Relaxed surfaces of Sr4Tl2O7 (Cmcm)

Miller indices refer to the conventional cell with roughly a = 3.5 Å, b = 11.8 Å, c = 20.2 Å. A slab's termination, or an adsorbate's site, needn't be the most stable one. Unless it was free, the lattice is the bulk crystal's, which may come from another functional.

A (001) slab (14 O, 8 Sr and 4 Tl atoms), relaxed in r2SCAN with the first 14 atoms held:
26
Lattice="3.4316 0 0 1.7158 5.845 0 0 0 34.8062" pbc="T T F"
O 3.432 4.204 12.258
Sr 0 0 12.93
O 1.716 1.641 13.601
Sr 3.432 3.092 14.555
O 1.716 4.846 15.361
Tl 1.716 0.278 16.282
O 3.432 1.784 16.647
Sr 1.716 3.173 18.159
O 3.432 4.936 18.159
O 3.432 1.784 19.671
Tl 1.716 0.278 20.037
O 1.716 4.846 20.957
Sr 3.432 3.092 21.763
O 1.716 1.641 22.717
O 1.716 0.881 7.777
Sr 3.432 2.384 8.029
O 1.716 3.977 9.156
Tl 3.432 5.517 9.523
O 3.432 1.012 10.497
Sr 1.716 2.74 11.329
Sr 1.716 5.841 23.337
O 3.432 4.223 24.14
Sr 1.716 2.691 25.137
O 3.432 0.958 25.658
Tl 3.432 5.385 26.389
O 1.716 4.264 27.02
